Relaxed structures: Zn3Rh on amorphous ZrO2

The learned potential PET-MAD made the oxide and the electrode by melting and quenching. DFT then relaxed the atoms toward forces of 0.1 eV/Å.

A periodic stack of oxide and electrode (O84Rh21Zn61Zr42), relaxed in r2SCAN:
208
Lattice="10.5 0 0 0 10.5 0 0 0 26.3667" pbc="T T T"
Zr 2.111 2.805 0.023
Zr 2.241 8.463 0.04
Zr 9.922 0.496 0.311
O 0.55 9.417 0.31
Zr 7.554 3.362 0.501
O 3.411 4.438 0.48
Zr 9.973 5.709 0.45
O 1.229 6.715 0.633
O 3.827 6.956 0.887
O 5.912 9.966 1.026
O 3.4 1.586 1.078
O 6.512 7.418 1.378
O 0.831 1.655 1.498
O 6.102 2.073 1.526
O 0.987 4.26 1.486
O 6.059 4.677 1.533
O 3.187 9.463 1.525
O 8.66 1.746 1.631
O 8.571 9.564 1.565
O 8.722 4.488 1.879
Zr 2.544 5.613 1.915
O 9.365 6.878 2.115
Zr 4.795 8.283 2.203
Zr 7.161 0.359 2.428
Zr 2.387 0.686 2.61
Zr 7.458 6.031 2.709
Zr 10.183 3.034 2.833
Zr 5.479 3.427 3.177
Zr 9.544 8.578 3.209
O 0.79 9.673 3.232
O 3.7 4.581 3.299
O 2.961 7.202 3.346
O 5.696 9.556 3.606
O 3.952 2.007 3.693
O 5.553 6.997 3.678
O 6.431 1.595 4.046
O 1.453 2.075 3.987
O 6.922 4.541 4.027
O 0.034 4.46 4.11
O 8.076 7.359 4.213
O 8.216 9.92 4.166
O 3.215 10.102 4.159
O 9.376 1.883 4.426
O 0.251 7.409 4.724
Zr 1.919 8.617 4.807
Zr 4.748 0.586 5.003
Zr 4.126 6.136 5.001
Zr 6.584 8.3 5.084
Zr 2.881 3.28 5.208
O 4.782 4.144 5.499
O 2.296 5.247 5.471
Zr 7.811 1.135 5.637
Zr 0.44 1.306 5.715
Zr 0.212 5.631 5.721
O 3.524 7.921 5.845
O 5.923 6.608 6.138
O 1.104 9.955 6.08
O 6.304 10.171 6.075
O 3.619 1.609 6.296
O 8.767 5.307 6.266
O 6.963 2.644 6.48
O 1.245 2.948 6.51
Zr 6.833 4.622 6.569
O 9.347 0.97 6.921
Zn 2.975 7.614 7.844
Zn 0.652 8.695 8.023
Zn 9.066 6.159 8.086
Zn 3.241 1.206 8.196
Rh 4.92 5.996 8.255
Zn 9.238 10.407 8.536
Zn 1.216 3.686 8.571
Rh 1.002 6.272 8.701
Zn 6.971 7.249 8.894
Zn 8.831 2.648 9.301
Zn 5.008 3.481 9.293
Rh 7.233 4.66 9.351
Zn 4.806 8.396 9.406
Rh 2.608 9.664 9.527
Zn 3.047 4.988 9.596
Rh 9.136 8.227 9.566
Zn 0.818 1.101 9.734
Zn 7.062 9.608 9.929
Zn 9.802 4.8 10.003
Zn 4.732 0.279 10.283
Rh 2.869 2.455 10.277
Zn 6.772 1.983 10.409
Zn 2.463 7.332 10.647
Zn 5.211 6.171 10.719
Rh 8.986 0.639 10.885
Zn 0.554 9.323 10.853
Zn 10.47 6.849 11.209
Zn 7.822 6.569 11.291
Zn 0.001 2.754 11.425
Rh 1.464 4.785 11.582
Zn 2.747 0.272 11.879
Zn 6.607 3.953 11.892
Rh 4.4 8.662 12.015
Zn 8.852 8.866 12.1
Zn 6.745 0.194 12.174
Rh 4.864 1.921 12.176
Zn 3.926 4.176 12.23
Rh 9.079 4.691 12.441
Zn 0.07 0.315 12.863
Zn 2.105 2.454 12.925
Zn 3.274 6.355 12.898
Zn 2.036 8.562 13.008
Zn 8.77 2.144 13.149
Rh 5.955 6.075 13.057
Zn 6.643 8.438 13.343
Zn 0.673 6.228 13.47
Zn 4.753 10.467 13.925
Zn 8.487 6.744 14.035
Zn 6.503 1.964 14.07
Rh 8.227 10.272 14.246
Rh 2.083 0.188 14.431
Zn 7.424 4.384 14.366
Zn 10.274 3.921 14.54
Rh 2.256 4.422 14.472
Zn 10.332 8.691 14.458
Zn 4.443 7.757 14.609
Zn 3.994 2.39 14.88
Zn 4.587 5.056 14.989
Zn 10.323 0.665 15.447
Zn 1.662 2.263 15.849
Rh 8.441 2.395 15.812
Rh 0.047 6.472 15.8
Zn 6.334 8.98 15.784
Rh 6.621 6.309 15.936
Zn 1.921 8.592 15.962
Rh 5.861 1.016 16.216
Zn 2.6 6.24 16.299
Zn 6.195 3.67 16.444
Zn 8.608 7.955 16.386
Zn 3.592 10.405 16.426
Zn 8.676 4.913 16.628
Zn 8.217 10.405 16.775
Zn 0.818 4.389 16.913
Rh 4.241 8.029 17.105
Rh 3.233 3.841 17.201
Zn 9.992 2.308 17.733
Zn 4.935 5.594 17.685
Zn 4.661 2.109 18
Zn 0.156 7.4 17.968
Zn 7.344 1.806 18.088
Zn 6.615 7.628 18.126
Zn 5.563 9.95 18.148
O 2.532 0.732 19.287
Zr 2.167 2.675 19.503
O 0.048 2.402 19.677
O 10.468 7.42 19.839
O 7.563 1.66 20.014
O 1.704 4.807 19.987
O 7.203 7.422 20.014
O 8.794 4.648 20.149
O 5.343 5.357 20.225
O 3.16 7.722 20.203
O 5.059 0.029 20.259
Zr 3.448 5.802 20.416
Zr 3.087 9.718 20.462
Zr 0.015 5.539 20.8
Zr 6.569 9.175 20.877
Zr 8.997 2.702 20.982
O 3.668 2.768 20.961
Zr 7.154 5.669 21.009
Zr 5.701 1.862 21.133
O 1.218 9.852 21.342
O 8.546 9.45 21.446
O 6.976 3.489 21.648
Zr 10.283 8.485 21.566
O 8.994 6.635 22.069
O 5.387 8.275 22.146
O 0.066 4.042 22.161
O 1.028 6.882 22.21
O 6.674 0.386 22.275
O 3.039 5.115 22.386
O 3.406 10.015 22.514
O 9.246 1.697 22.823
O 1.685 1.952 22.807
O 5.141 2.394 23.008
O 6.63 5.801 22.96
Zr 3.284 3.165 23.122
Zr 1.592 0.096 23.413
Zr 8.308 10.343 23.387
O 10.318 9.55 23.468
Zr 6.465 3.829 23.725
O 8.493 4.179 23.679
Zr 1.752 5.952 23.79
Zr 4.484 8.771 23.875
Zr 10.226 3.182 24.008
Zr 8.345 6.357 24.021
O 7.761 8.431 24.013
O 4.634 4.579 24.444
O 1.708 3.965 24.575
O 2.932 7.309 24.613
O 10.363 5.863 24.662
O 5.581 10.131 24.862
O 3.51 2.079 25.024
O 2.782 9.796 24.963
O 0.563 1.479 25.198
O 6.537 2.369 25.345
O 5.588 7.517 25.259
O 8.34 0.04 25.471
O 7.003 4.98 25.554
O 9.489 3.608 26.002
O 8.559 7.055 26.015
Zr 5.042 1.162 26.074
Zr 5.09 5.651 26.068
Zr 7.216 8.666 26.062

A periodic stack of oxide and electrode (O84Rh21Zn61Zr42), relaxed in r2SCAN:
208
Lattice="10.5 0 0 0 10.5 0 0 0 26.4808" pbc="T T T"
Zr 6.467 8.593 0.223
Zr 3.908 0.217 0.449
Zr 7.802 1.941 0.446
Zr 3.517 3.618 0.634
O 0.075 5.488 0.612
O 7.008 0.071 0.902
O 1.646 2.769 1.037
O 7.207 3.91 0.962
O 5.688 6.792 1.192
Zr 9.688 7.102 1.165
O 9.59 2.912 1.319
O 2.086 0.069 1.43
O 4.713 9.117 1.405
O 4.541 1.821 1.683
O 2.137 7.821 1.703
O 7.896 8.363 1.808
O 10.197 0.23 1.957
O 3.721 5.081 2.048
Zr 3.963 7.392 2.365
O 8.58 5.843 2.481
O 7.662 1.772 2.586
Zr 8.24 10.146 2.614
Zr 0.658 2.1 2.67
Zr 8.153 3.854 2.855
Zr 1.378 9.212 2.962
O 10.13 8.005 3.099
Zr 5.601 1.502 3.537
O 2.353 3.052 3.602
O 6.174 3.53 3.705
O 3.315 8.958 3.7
O 9.954 3.322 3.841
O 6.5 10.213 3.757
O 1.239 0.641 4.085
Zr 3.462 4.791 4.059
O 2.364 6.438 4.064
O 4.96 6.452 4.199
Zr 8.745 6.855 4.231
O 9.027 10.346 4.556
O 3.97 0.995 4.709
O 8.05 4.864 4.792
O 7.405 7.933 5.25
O 1.212 8.826 5.388
O 6.556 1.626 5.537
Zr 2.527 2.343 5.528
O 10.151 6.194 5.451
O 4.29 3.572 5.566
Zr 3.388 9.679 5.574
O 1.834 4.493 5.684
Zr 6.486 3.738 5.768
Zr 7.263 10.213 5.812
Zr 0.122 0.102 5.881
Zr 9.928 4.011 5.87
Zr 1.59 6.684 5.904
Zr 5.552 7.22 5.942
O 0.39 2.174 6.074
O 5.325 9.344 6.083
O 3.48 7.593 6.377
O 2.238 0.561 6.63
O 8.275 3.322 6.81
O 6.035 5.475 6.813
O 8.994 10.235 7.052
Rh 1.349 4.629 7.782
Zn 3.327 8.114 8.396
Rh 7.89 8.874 8.377
Zn 1.715 1.08 8.548
Zn 7.957 2.676 8.651
Zn 3.548 4.189 8.944
Zn 5.84 5.347 8.928
Zn 6.585 0.418 9.006
Zn 9.649 4.828 9.007
Zn 9.708 0.041 9.131
Zn 1.308 6.657 9.146
Zn 3.854 0 9.522
Zn 5.747 8.223 9.514
Zn 7.937 6.685 9.677
Rh 1.578 9.326 9.713
Zn 5.64 2.66 10.029
Zn 9.906 8.107 9.982
Rh 3.839 6.439 10.119
Zn 1.208 3.957 10.209
Rh 2.982 2.22 10.382
Rh 7.65 4.314 10.528
Zn 0.578 1.192 10.85
Zn 8.273 1.559 10.912
Zn 7.794 9.552 10.872
Rh 5.552 0.311 11.309
Rh 10.181 5.785 11.311
Zn 3.903 8.73 11.365
Zn 4.186 4.317 11.539
Zn 1.688 7.467 11.499
Zn 6.168 6.064 11.588
Zn 9.629 3.368 11.975
Zn 8.514 7.554 12.13
Zn 0.146 9.425 12.059
Rh 2.443 0.123 12.32
Zn 1.905 5.162 12.386
Zn 4.239 2.011 12.522
Zn 6.619 3.012 12.534
Zn 6.188 8.478 12.605
Zn 1.557 2.617 12.758
Rh 4.051 6.575 12.806
Zn 8.256 5.116 13.061
Zn 7.394 0.535 13.168
Rh 9.942 1.107 13.17
Zn 10.467 6.916 13.613
Zn 2.591 8.493 13.647
Zn 4.653 10.141 13.655
Rh 3.488 3.885 14.037
Zn 5.783 5.145 14.101
Zn 9.087 9.28 14.138
Rh 0.154 4.385 14.181
Zn 7.632 7.178 14.494
Zn 2.922 1.403 14.566
Zn 8.375 2.558 14.627
Zn 1.047 10.187 14.629
Rh 5.621 1.858 14.665
Zn 2.343 6.128 14.667
Zn 5.029 7.649 14.868
Rh 6.666 9.558 15.105
Zn 0.372 2.17 15.384
Zn 8.705 4.94 15.745
Zn 1.901 4.077 16.079
Zn 0.302 6.498 16.069
Rh 2.689 8.218 16.136
Rh 9.386 0.234 16.203
Zn 6.339 3.755 16.173
Rh 4.238 5.398 16.238
Zn 4.446 10.384 16.202
Zn 7.1 1.087 16.51
Zn 3.915 2.664 16.491
Rh 6.792 6.311 16.695
Rh 2.049 0.704 16.832
Zn 8.193 8.532 16.817
Zn 0.448 8.934 16.862
Zn 9.107 2.501 17.408
Zn 4.803 7.636 17.389
Zn 2.227 6.165 17.613
Rh 10.459 4.554 17.652
Zn 8.773 6.363 18.143
Zn 1.588 2.669 18.268
Zn 3.067 9.538 18.274
Zn 0.101 0.474 18.387
Zn 5.353 4.987 18.36
O 2.132 6.759 19.512
O 4.962 3.908 19.923
O 9.437 6.803 20.009
Zr 0.525 5.576 20.084
O 3.56 9.36 20.12
O 8.151 2.41 20.181
O 1.549 3.645 20.202
O 7.433 8.952 20.218
O 9.909 0.361 20.351
Zr 7.687 0.322 20.632
Zr 10.189 2.607 20.593
O 5.829 1.096 20.651
Zr 6.639 3.581 21.038
Zr 3.121 7.549 21.04
Zr 3.333 4.117 21.347
Zr 4.081 0.426 21.394
O 4.481 6.165 21.419
Zr 8.1 7.425 21.383
O 3.052 2.076 21.513
O 9.772 4.343 21.482
O 7.219 5.44 21.628
O 1.921 5.662 21.862
O 1.615 8.46 22.037
Zr 0.301 10.078 22.086
O 9.396 8.684 22.314
O 10.259 1.701 22.488
O 5.18 3.89 22.517
O 4.284 9.176 22.643
O 7.654 0.234 22.656
O 6.502 7.946 22.661
O 7.567 2.873 22.844
O 2.174 0.152 22.865
O 4.852 1.135 23.295
Zr 5.598 6.277 23.251
O 8.8 6.576 23.342
O 2.837 3.771 23.392
Zr 8.767 4.577 23.37
Zr 6.058 9.784 23.715
O 3.554 6.898 23.784
Zr 2.555 1.84 23.939
Zr 2.608 8.76 23.925
Zr 8.867 1.355 24.043
Zr 1.913 5.595 24.03
O 10.284 10.096 24.132
O 0.122 4.752 24.247
Zr 5.63 2.913 24.266
O 6.847 4.866 24.321
O 1.044 7.483 24.401
Zr 9.391 8.144 24.492
O 7.648 9.171 24.923
O 6.881 1.577 25.073
O 0.951 1.891 25.105
O 8.944 3.2 25.087
O 5.805 7.118 25.133
O 5.076 9.757 25.45
O 2.422 10.089 25.453
O 3.84 1.987 25.557
O 5.022 4.205 25.842
O 2.268 4.584 25.815
O 9.217 0.848 26.018
O 8.277 6.841 26.142
Zr 0.259 3.75 26.172
Zr 6.58 5.556 26.335
Zr 0.548 0.05 26.351
O 10.264 8.685 26.422

A periodic stack of oxide and electrode (O84Rh21Zn61Zr42), relaxed in r2SCAN:
208
Lattice="10.5 0 0 0 10.5 0 0 0 26.5667" pbc="T T T"
O 8.741 4.289 0.028
Zr 8.12 9.276 0.018
O 4.582 10.078 0.038
Zr 6.473 6.075 0.076
Zr 1.618 5.469 0.172
Zr 3.673 8.328 0.162
Zr 7.716 2.431 0.297
O 0.526 0.777 0.42
Zr 1.962 2.233 0.685
O 5.862 1.58 0.798
O 8.374 0.599 0.941
O 4.683 6.484 0.896
O 2.012 7.328 0.972
O 6.452 4.196 1.089
O 6.622 8.947 1.364
O 7.976 6.559 1.462
Zr 4.752 3.357 1.74
O 2.396 4.118 1.669
O 0.145 5.795 1.703
O 9.402 8.92 1.77
O 3.4 1.177 1.857
Zr 5.27 0.009 2.191
Zr 9.949 0.516 2.22
Zr 8.906 4.863 2.17
O 8.711 2.757 2.25
O 4.042 8.716 2.288
O 0.974 1.949 2.631
Zr 0.715 7.686 2.591
O 1.08 9.709 2.947
Zr 7.714 8.175 2.973
O 5.51 2.126 3.149
Zr 4.22 6.776 3.116
O 6.251 6.827 3.343
O 4.39 4.629 3.36
O 6.805 10.052 3.535
Zr 2.368 0.742 3.627
O 2.15 6.516 3.572
O 10.275 4.15 3.841
Zr 1.769 4.299 3.8
O 9.616 7.345 3.879
O 7.72 4.641 3.996
O 9.168 0.763 4.099
O 4.174 0.072 4.344
O 2.914 2.66 4.352
Zr 8.753 2.769 4.44
Zr 5.005 2.948 4.916
O 7.571 8.24 5.1
Zr 6.649 5.989 5.214
O 4.486 6.784 5.153
O 7.044 1.971 5.332
Zr 7.441 10.388 5.418
O 1.824 0.258 5.565
O 1.935 4.848 5.714
O 5.702 4.477 5.992
Zr 9.484 7.692 5.954
O 9.836 2.335 6.215
O 0.917 7.489 6.156
Zr 2.778 6.684 6.378
O 9.272 9.752 6.445
Zr 3.841 10.394 6.377
O 8.297 6.146 6.479
O 4.513 1.929 6.606
O 5.935 10.09 6.712
Zr 0.311 0.613 6.763
O 3.428 8.571 6.978
Zn 1.04 4.341 7.464
Zn 8.991 3.14 7.828
Zn 3.171 2.622 7.911
Zn 6.026 2.044 7.994
Zn 8.369 5.683 8.462
Zn 5.448 5.185 8.619
Rh 2.971 5.34 8.712
Zn 6.284 9.631 8.695
Rh 1.788 0.681 8.917
Zn 2.751 8.817 8.861
Zn 0.974 6.681 9.116
Zn 0.183 9.344 9.413
Rh 7.25 3.579 9.485
Rh 10.238 4.341 9.617
Zn 10.178 1.753 9.742
Zn 6.858 7.322 9.778
Zn 1.98 3.218 9.915
Rh 4.609 3.128 9.954
Zn 4.343 7.238 10.001
Zn 4.126 0.616 10.094
Rh 9.38 7.35 10.131
Rh 6.619 1.038 10.234
Zn 8.231 9.55 10.589
Zn 8.474 5.113 11.137
Zn 5.957 5.005 11.244
Zn 3.446 5.114 11.185
Rh 3.169 9.114 11.343
Zn 1.561 0.6 11.501
Zn 8.427 2.503 11.453
Zn 5.678 9.527 11.559
Zn 0.38 5.768 11.666
Zn 0.663 8.253 11.686
Zn 0.365 3.109 11.925
Zn 3.318 2.728 12.127
Zn 7.828 7.313 12.147
Zn 5.962 2.587 12.293
Rh 5.28 7.162 12.422
Rh 7.596 0.392 12.716
Zn 2.772 7.005 12.688
Zn 10.038 0.855 13.131
Zn 3.595 0.452 13.161
Zn 1.832 4.544 13.421
Rh 7.359 4.908 13.356
Rh 4.477 4.63 13.464
Zn 9.409 8.917 13.498
Rh 1.449 9.544 13.64
Rh 1.634 1.955 13.852
Zn 6.777 8.824 13.95
Zn 8.208 2.544 13.997
Rh 0.732 6.848 14.146
Zn 4.138 8.731 14.097
Zn 9.86 4.577 14.359
Zn 8.668 6.72 14.555
Zn 6.042 0.612 14.857
Zn 5.853 6.487 14.88
Zn 3.716 2.742 14.974
Zn 6.091 3.365 14.962
Zn 3.035 6.085 15.085
Rh 8.689 0.235 15.319
Zn 10.233 2.3 15.649
Rh 3.531 0.196 15.696
Zn 0.834 0.153 15.776
Zn 2.161 8.441 15.817
Rh 1.506 4.138 15.903
Zn 9.991 8.524 15.988
Rh 7.638 4.959 16.2
Rh 7.497 8.122 16.274
Zn 7.846 2.248 16.549
Rh 4.64 4.77 16.481
Zn 5.318 9.147 16.637
Zn 0.924 6.456 16.767
Zn 2.214 1.981 16.872
Zn 5.015 1.788 17.09
Zn 9.866 4.36 17.106
Zn 3.747 7.054 17.318
Zn 8.973 6.651 17.567
Zn 8.04 10.132 17.613
Zn 6.164 6.492 17.668
Zn 6.408 3.772 17.958
Zn 2.706 4.444 17.985
Zn 3.195 9.768 18.029
Zn 1.727 7.879 18.677
O 7.824 0.133 19.492
Zr 6.185 1.355 19.624
O 7.42 2.955 19.651
O 5.319 6.49 19.833
O 2.754 4.762 19.937
O 1.151 7.162 20.448
O 4.75 2.612 20.544
Zr 4.691 4.694 20.505
O 7.488 8.141 20.551
O 0.155 10.128 20.645
O 0.111 3.164 20.731
Zr 5.329 8.275 20.743
O 5.239 10.372 20.741
Zr 0.968 5.138 20.882
O 9.317 5.34 20.911
Zr 8.704 9.781 21.143
Zr 8.552 3.389 21.215
O 2.561 0.128 21.526
O 6.801 4.798 21.63
Zr 1.519 8.857 21.621
Zr 0.774 1.443 21.819
Zr 7.984 6.591 21.838
O 3.564 7.973 21.778
O 9.046 1.362 21.906
Zr 4.188 1.268 22.12
O 2.495 2.506 22.189
O 9.567 8.065 22.202
O 6.396 1.991 22.385
O 4.364 5.052 22.494
O 6.091 7.558 22.578
O 1.69 5.149 22.691
O 7.544 9.882 22.843
O 0.591 10.374 23.203
O 8.23 3.484 23.312
Zr 3.35 6.641 23.422
O 1.546 7.696 23.379
Zr 6.031 3.91 23.456
O 0.426 2.859 23.552
O 8.831 5.994 23.64
Zr 7.803 1.29 23.705
O 4.771 0.065 23.77
O 4.298 2.718 23.821
Zr 2.336 3.478 24.042
Zr 10.166 7.447 24.121
Zr 6.044 8.936 24.108
Zr 9.643 4.055 24.757
O 4.397 7.758 24.804
O 6.196 5.201 24.903
O 6.5 2.462 25.034
O 2.855 5.374 25.038
O 2.456 1.404 25.22
O 7.059 10.435 25.245
Zr 0.967 10.453 25.174
O 9.034 2.02 25.277
O 9.781 9.01 25.341
O 0.167 5.928 25.372
Zr 4.753 1.352 25.524
O 7.119 7.793 25.496
O 2.145 9.074 25.676
O 1.031 3.587 25.941
O 3.844 2.978 26.484

A periodic stack of oxide and electrode (O84Rh21Zn61Zr42), relaxed in r2SCAN:
208
Lattice="10.5 0 0 0 10.5 0 0 0 26.7172" pbc="T T T"
O 2.319 0.76 0.43
Zr 6.835 6.092 0.409
Zr 3.451 7.811 0.365
O 4.666 9.48 0.445
Zr 8.652 9.468 0.456
Zr 9.711 4.378 0.645
O 8.215 2.617 0.755
O 0.988 3.087 0.805
O 0.665 5.665 0.957
O 1.683 8.623 0.985
O 10.21 0.399 1.099
Zr 6.119 2.714 1.071
O 5.033 6.748 1.203
O 7.195 8.101 1.158
O 5.004 1.213 1.67
O 9.679 8.263 1.664
O 3.08 4.373 1.77
O 6.099 4.634 1.76
O 7.647 0.065 1.85
O 8.338 5.692 1.875
Zr 1.643 10.335 2.166
Zr 0.869 7.084 2.327
Zr 5.701 9.891 2.281
Zr 9.117 1.592 2.546
O 3.032 7.262 2.521
O 9.665 3.605 2.689
Zr 4.345 5.557 2.746
Zr 1.524 3.457 2.997
O 7.193 2.477 3.125
Zr 8.142 7.614 3.066
O 0.721 1.387 3.22
O 3.488 10.064 3.192
Zr 7.61 4.481 3.5
O 6.044 8.325 3.56
O 1.585 5.402 3.713
O 1.173 8.922 3.691
O 3.155 2.605 3.825
O 9.991 6.896 3.791
O 5.522 4.399 4.061
O 5.903 0.394 4.185
O 8.984 1.246 4.536
O 7.542 6.224 4.47
Zr 3.183 8.131 4.507
O 8.462 8.923 4.567
O 4.083 6.317 4.711
Zr 3.898 1.059 4.802
O 0.762 3.428 4.993
Zr 7.109 1.86 5.313
Zr 10.345 8.382 5.294
O 8.004 3.838 5.498
Zr 6.427 9.061 5.511
Zr 0.162 1.584 5.684
Zr 1.057 5.338 5.731
O 1.734 7.42 5.708
O 4.338 9.288 5.687
Zr 4.547 4.462 5.834
O 2.247 0.946 5.936
O 5.114 2.404 5.861
O 0.083 10.059 6.305
O 7.086 0.182 6.44
O 9.907 6.622 6.43
O 2.709 4.797 6.687
Zr 7.88 5.753 6.699
O 7.148 7.694 6.778
O 5.895 5.247 6.939
Rh 9.015 2.909 7.432
Zn 1.807 10.267 7.481
Zn 7.837 0.716 8.148
Zn 10.188 7.094 8.503
Zn 10.466 4.426 8.643
Zn 7.471 8.043 8.748
Zn 0.378 1.692 8.799
Zn 6.886 3.624 8.835
Zn 3.094 5.143 8.884
Zn 5.61 5.793 9.042
Zn 2.631 7.704 9.105
Zn 4.14 9.947 9.094
Zn 5.473 1.546 9.229
Zn 2.96 1.638 9.54
Rh 8.323 5.714 9.503
Rh 1.524 9.848 9.829
Zn 8.661 2.208 9.908
Rh 6.734 10.046 10.022
Zn 5.079 7.988 10.15
Zn 1.722 3.565 10.307
Rh 4.719 3.653 10.298
Rh 1.06 6.021 10.269
Zn 9.386 10.298 10.642
Zn 10.085 7.941 10.976
Zn 9.625 4.21 11.225
Zn 7.429 7.864 11.3
Zn 0.981 1.338 11.399
Zn 6.768 5.039 11.385
Zn 6.649 2.446 11.597
Zn 3.092 5.217 11.62
Zn 3.353 10.443 11.58
Zn 2.738 8.005 11.686
Zn 3.186 2.488 12.111
Rh 9.188 1.784 12.331
Zn 7.302 0.003 12.383
Rh 5.268 8.997 12.448
Rh 8.915 6.27 12.531
Rh 0.816 9.507 12.614
Zn 4.973 6.577 12.699
Zn 0.926 6.527 12.803
Rh 1.089 3.903 12.883
Rh 5.067 1.198 13.087
Rh 4.903 4.076 13.094
Zn 9.155 3.936 13.762
Zn 6.926 5.24 13.923
Zn 7.45 7.976 13.9
Zn 2.951 0.085 14.021
Zn 9.234 10.348 14.032
Zn 0.581 1.735 14.112
Zn 7.436 2.084 14.193
Zn 2.893 5.583 14.232
Zn 10.015 7.983 14.327
Zn 2.121 8.003 14.587
Zn 2.883 3.063 14.65
Zn 4.843 8.323 14.696
Zn 6.496 10.299 14.8
Zn 0.547 4.803 15.198
Zn 5.226 2.363 15.272
Rh 8.737 6.023 15.37
Rh 0.901 10.106 15.458
Zn 5.055 4.87 15.568
Zn 8.002 3.763 16.148
Rh 8.536 9.002 16.214
Rh 3.812 6.867 16.345
Zn 9.479 0.976 16.365
Zn 6.691 7.04 16.398
Zn 3.122 9.472 16.44
Zn 2.023 1.528 16.542
Rh 7.052 1.452 16.829
Rh 5.697 9.27 16.943
Rh 3.732 3.304 17.214
Zn 1.797 5.763 17.299
Zn 9.8 7.096 17.337
Zn 4.603 0.921 17.491
Rh 10.05 4.618 17.568
Zn 0.18 9.524 17.778
Zn 4.477 5.433 18.258
Zn 7.758 10.076 18.296
Zn 8.55 2.771 18.449
Zn 1.559 3.401 18.385
Zn 4.003 8.182 18.374
Zn 5.873 3.012 18.484
O 0.61 9.9 19.735
O 2.985 8.048 19.984
O 8.433 10.303 20.097
Zr 10.204 4.762 20.251
O 4.719 5.894 20.291
O 9.269 2.505 20.512
O 1.6 3.892 20.475
O 0.094 6.695 20.58
O 8.072 4.816 20.673
O 5.107 10.087 20.729
Zr 3.638 4.166 20.812
O 6.376 7.936 20.922
Zr 1.178 8.287 20.859
Zr 10.181 0.706 21.112
Zr 6.559 5.964 21.265
Zr 4.347 8.268 21.451
Zr 7.089 9.939 21.451
Zr 7.627 2.943 21.688
O 6.331 1.429 21.871
O 2.97 9.996 21.927
O 3.471 2.546 22.031
O 5.797 4.199 22.062
Zr 4.412 0.822 22.342
O 0.823 1.743 22.36
O 2.755 5.084 22.352
O 0.372 9.514 22.359
O 8.7 0.641 22.627
O 10.191 4.43 22.55
O 2.426 7.714 22.589
O 8.087 8.643 22.721
Zr 1.5 3.478 23.005
O 4.998 6.751 22.965
O 5.526 9.424 23.142
O 7.533 6.087 23.237
O 7.579 3.312 23.676
Zr 2.217 9.509 23.766
Zr 9.439 9.583 23.932
Zr 6.627 7.944 23.959
Zr 3.036 6.278 24.054
O 10.256 7.621 24.129
Zr 6.003 4.77 24.174
Zr 9.772 5.766 24.154
O 3.665 0.481 24.313
O 4.072 4.519 24.539
O 1.256 5.161 24.537
O 0.774 10.278 24.897
O 1.887 2.63 24.971
O 3.166 8.241 25.017
O 7.977 8.754 25.323
Zr 7.939 2.278 25.362
O 5.985 6.562 25.356
O 9.04 0.559 25.531
O 9.804 3.167 25.555
O 6.25 1.33 26.013
O 6.638 4.031 26
O 8.788 5.67 25.959
Zr 0.564 1.485 26.063
O 3.023 6.052 26.207
Zr 4.203 0.846 26.287
Zr 2.653 4.076 26.396
O 4.224 2.859 26.649
